Relaxed surfaces of Ta2O5 (Pm-3m)

Miller indices refer to the conventional cell with roughly a = 8.4 Å. A slab's termination, or an adsorbate's site, needn't be the most stable one. Unless it was free, the lattice is the bulk crystal's, which may come from another functional.

A (111) slab (45 O and 18 Ta atoms), relaxed in r2SCAN:
63
Lattice="12.3608 0 0 6.1804 10.7047 0 0 0 30.0388" pbc="T T F"
O 10.099 5.827 7.21
O 14.625 5.832 7.21
O 12.358 9.75 7.21
Ta 10.596 6.115 8.821
Ta 14.127 6.119 8.821
Ta 12.359 9.175 8.821
O 12.363 5.41 9.041
O 10.864 7.998 9.041
O 13.855 8.001 9.041
O 9.297 5.365 10.018
O 15.427 5.369 10.018
O 12.358 10.676 10.018
O 4.896 2.827 10.401
O 7.465 2.826 10.401
O 6.181 5.052 10.401
Ta 6.18 1.545 11.061
Ta 4.429 4.581 11.061
Ta 7.933 4.579 11.061
O 4.898 1.348 12.496
O 7.461 1.347 12.496
O 3.617 3.569 12.496
O 8.744 3.567 12.496
O 4.899 5.789 12.496
O 7.463 5.788 12.496
Ta 4.428 2.557 13.924
Ta 7.932 2.556 13.924
Ta 6.181 5.591 13.924
O 6.18 2.089 14.588
O 4.899 4.308 14.588
O 7.462 4.308 14.588
O 3.09 1.784 15.019
O 9.271 1.784 15.019
O 6.18 7.136 15.019
O 12.361 1.479 15.451
O 7.461 9.965 15.451
O 17.26 9.965 15.451
Ta 1.752 1.011 16.115
Ta 10.609 1.012 16.115
Ta 6.18 8.682 16.115
O 2.564 -0.001 17.543
O 9.797 0.001 17.543
O 1.283 2.22 17.543
O 11.08 2.221 17.543
O 4.898 8.485 17.543
O 7.462 8.484 17.543
Ta 12.362 2.023 18.978
Ta 7.932 9.692 18.978
Ta 16.789 9.694 18.978
O 1.285 0.741 19.638
O 11.077 0.742 19.638
O 6.18 9.221 19.638
O 12.363 3.597 20.021
O 9.295 8.904 20.021
O 15.424 8.908 20.021
O 10.866 6.272 20.998
O 13.857 6.275 20.998
O 12.359 8.863 20.998
Ta 12.363 5.098 21.217
Ta 10.594 8.154 21.217
Ta 14.125 8.158 21.217
O 12.364 4.523 22.829
O 10.096 8.441 22.829
O 14.622 8.446 22.829

A (111) slab (45 O and 18 Ta atoms), relaxed in r2SCAN with the first 30 atoms held:
63
Lattice="12.3608 0 0 6.1804 10.7047 0 0 0 29.6073" pbc="T T F"
O 12.361 5.657 12.065
O 11.08 7.876 12.065
O 13.642 7.876 12.065
O 6.18 0 12.496
O 3.09 5.352 12.496
O 9.271 5.352 12.496
O 4.9 2.829 12.928
O 7.461 2.829 12.928
O 6.18 5.047 12.928
Ta 6.18 1.546 13.589
Ta 4.429 4.58 13.589
Ta 7.932 4.58 13.589
O 4.9 1.35 15.019
O 7.461 1.35 15.019
O 3.619 3.568 15.019
O 8.742 3.568 15.019
O 4.9 5.787 15.019
O 7.461 5.787 15.019
Ta 4.429 2.557 16.45
Ta 7.932 2.557 16.45
Ta 6.18 5.591 16.45
O 6.18 2.089 17.111
O 4.9 4.308 17.111
O 7.461 4.308 17.111
O 3.09 1.784 17.543
O 9.271 1.784 17.543
O 6.18 7.136 17.543
O 12.361 1.479 17.974
O 7.461 9.965 17.974
O 17.26 9.965 17.974
O 12.361 3.667 7.387
O 9.356 8.871 7.387
O 15.366 8.871 7.387
O 10.997 6.349 7.642
O 13.724 6.349 7.642
O 12.361 8.711 7.642
Ta 12.361 5.153 8.303
Ta 10.643 8.128 8.303
Ta 14.078 8.128 8.303
O 11.122 4.998 9.928
O 13.599 4.998 9.928
O 9.889 7.133 9.928
O 14.832 7.133 9.928
O 11.128 9.279 9.928
O 13.594 9.279 9.928
Ta 10.625 6.135 11.378
Ta 14.096 6.135 11.378
Ta 12.361 9.14 11.378
Ta 1.752 1.011 18.614
Ta 10.609 1.011 18.614
Ta 6.18 8.682 18.614
O 2.598 0.019 20.069
O 9.762 0.019 20.069
O 1.316 2.241 20.069
O 11.045 2.241 20.069
O 4.898 8.445 20.069
O 7.463 8.445 20.069
Ta 12.361 1.781 21.375
Ta 7.723 9.814 21.375
Ta 16.999 9.814 21.375
O 1.36 0.785 22.331
O 11.001 0.785 22.331
O 6.18 9.134 22.331

A (111) slab (45 O and 18 Ta atoms), relaxed in r2SCAN with the first 30 atoms held:
63
Lattice="12.3608 0 0 6.1804 10.7047 0 0 0 29.6073" pbc="T T F"
O 12.361 5.657 12.065
O 11.08 7.876 12.065
O 13.642 7.876 12.065
O 6.18 0 12.496
O 3.09 5.352 12.496
O 9.271 5.352 12.496
O 4.9 2.829 12.928
O 7.461 2.829 12.928
O 6.18 5.047 12.928
Ta 6.18 1.546 13.589
Ta 4.429 4.58 13.589
Ta 7.932 4.58 13.589
O 4.9 1.35 15.019
O 7.461 1.35 15.019
O 3.619 3.568 15.019
O 8.742 3.568 15.019
O 4.9 5.787 15.019
O 7.461 5.787 15.019
Ta 4.429 2.557 16.45
Ta 7.932 2.557 16.45
Ta 6.18 5.591 16.45
O 6.18 2.089 17.111
O 4.9 4.308 17.111
O 7.461 4.308 17.111
O 3.09 1.784 17.543
O 9.271 1.784 17.543
O 6.18 7.136 17.543
O 12.361 1.479 17.974
O 7.461 9.965 17.974
O 17.26 9.965 17.974
O 12.361 3.648 7.463
O 9.34 8.881 7.463
O 15.382 8.881 7.463
O 11.03 6.368 7.776
O 13.692 6.368 7.776
O 12.361 8.674 7.776
Ta 12.361 5.1 8.434
Ta 10.597 8.155 8.434
Ta 14.125 8.155 8.434
O 11.072 4.921 9.978
O 13.649 4.921 9.978
O 9.798 7.128 9.978
O 14.924 7.128 9.978
O 11.086 9.36 9.978
O 13.635 9.36 9.978
Ta 10.598 6.119 11.364
Ta 14.124 6.119 11.364
Ta 12.361 9.172 11.364
Ta 1.752 1.011 18.614
Ta 10.609 1.011 18.614
Ta 6.18 8.682 18.614
O 2.599 0.019 20.069
O 9.762 0.019 20.069
O 1.316 2.241 20.069
O 11.045 2.241 20.069
O 4.898 8.444 20.069
O 7.463 8.444 20.069
Ta 12.361 1.781 21.375
Ta 7.723 9.814 21.375
Ta 16.999 9.814 21.375
O 1.36 0.785 22.331
O 11.001 0.785 22.331
O 6.18 9.134 22.331

A (211) slab (90 O and 36 Ta atoms), relaxed in r2SCAN:
126
Lattice="15.1388 0 0 0 24.7215 0 0 0 25.6047" pbc="T T F"
O 8.445 20.701 6.512
O 8.48 4.321 7.003
O 2.746 0.385 7.823
O 12.512 18.217 7.968
O 12.678 6.633 8.14
Ta 8.503 20.332 8.186
O 7.725 18.589 8.455
O 5.008 13.478 8.611
Ta 8.72 4.495 8.692
O 10.321 20.082 8.74
O 5.139 10.957 8.799
Ta 3.672 12.162 8.855
O 5.167 23.568 8.908
O 5.309 1.482 9.1
O 10.599 4.731 9.065
O 7.44 15.453 9.144
Ta 3.755 0.224 9.213
O 7.966 6.183 9.23
Ta 11.44 18.615 9.248
O 7.584 21.649 9.183
O 10.193 17.157 9.434
Ta 11.742 6.182 9.505
Ta 8.298 17.149 9.542
O 7.916 3.07 9.622
O 7.765 9.33 9.594
O 7.128 12.386 9.566
O 7.317 24.715 9.74
O 10.533 7.616 9.88
Ta 6.363 14.128 9.904
O 2.853 13.457 9.951
Ta 8.641 7.699 10.135
Ta 6.548 10.651 10.149
O 2.984 10.933 10.132
Ta 6.527 22.973 10.059
Ta 6.72 1.732 10.306
O 3.016 23.574 10.455
O 3.16 1.495 10.646
O 4.816 14.909 10.732
O 12.425 18.917 10.836
O 12.913 5.829 10.993
O 5.079 9.834 11.095
O 5.083 22.154 11.057
O 7.899 17.552 11.163
O 5.361 2.557 11.431
O 6.936 13.813 11.705
Ta 3.385 14.115 11.75
O 8.344 7.476 11.813
O 7.059 11.265 11.886
O 7.235 23.281 11.856
O 7.364 1.105 12.041
Ta 3.568 10.621 11.989
O 14.891 17.423 12.072
Ta 3.676 22.967 12.11
O 2.78 12.344 12.258
O 2.211 15.41 12.343
O 15.032 19.975 12.254
Ta 3.868 1.747 12.361
O 0.165 7.306 12.368
Ta 13.545 18.775 12.376
O 0.295 4.741 12.54
Ta 13.933 5.946 12.561
O 3.138 0.012 12.745
O 2.523 9.271 12.802
O 2.523 21.631 12.802
O 1.908 18.529 12.86
Ta 6.252 12.596 13.044
O 4.751 13.8 13.065
O 4.882 11.236 13.237
Ta 1.178 16.794 13.244
Ta 6.64 24.488 13.229
O 2.835 3.132 13.262
O 2.266 6.197 13.347
O 5.153 23.288 13.35
O 5.294 1.118 13.533
Ta 1.371 20.296 13.494
Ta 1.479 7.92 13.616
O 12.821 17.436 13.564
O 13.126 7.276 13.719
O 12.95 19.981 13.749
O 11.841 11.065 13.791
Ta 1.661 4.426 13.855
O 13.249 4.728 13.9
O 14.825 15.984 14.173
O 12.286 0.989 14.442
O 15.106 8.708 14.51
O 15.102 21.109 14.548
O 7.272 12.712 14.612
O 7.76 24.345 14.769
O 0.23 3.633 14.873
O 1.887 17.046 14.959
O 2.03 19.689 15.15
Ta 13.465 16.809 15.299
O 2.063 7.608 15.473
Ta 13.637 7.89 15.456
Ta 11.544 10.842 15.469
Ta 13.658 20.29 15.545
Ta 13.822 4.413 15.7
O 2.193 5.084 15.653
O 9.652 10.925 15.725
O 12.868 18.547 15.865
O 13.057 6.155 16.039
O 12.42 9.211 16.011
O 12.269 15.471 15.983
Ta 11.887 1.393 16.063
Ta 8.443 12.359 16.1
O 9.992 1.384 16.17
O 12.219 12.358 16.375
Ta 1.292 18.317 16.392
O 12.601 21.613 16.422
Ta 8.745 24.648 16.357
O 12.745 3.088 16.461
O 9.586 13.811 16.54
O 14.876 17.059 16.505
Ta 1.374 6.379 16.75
O 15.018 19.694 16.697
O 15.046 7.585 16.806
Ta 11.465 14.047 16.913
O 9.864 23.18 16.864
O 0.039 5.063 16.994
O 12.46 24.673 17.15
Ta 11.682 22.93 17.419
O 7.507 11.908 17.465
O 7.673 0.324 17.637
O 2.3 18.157 17.782
O 11.705 14.22 18.602
O 11.74 22.561 19.093
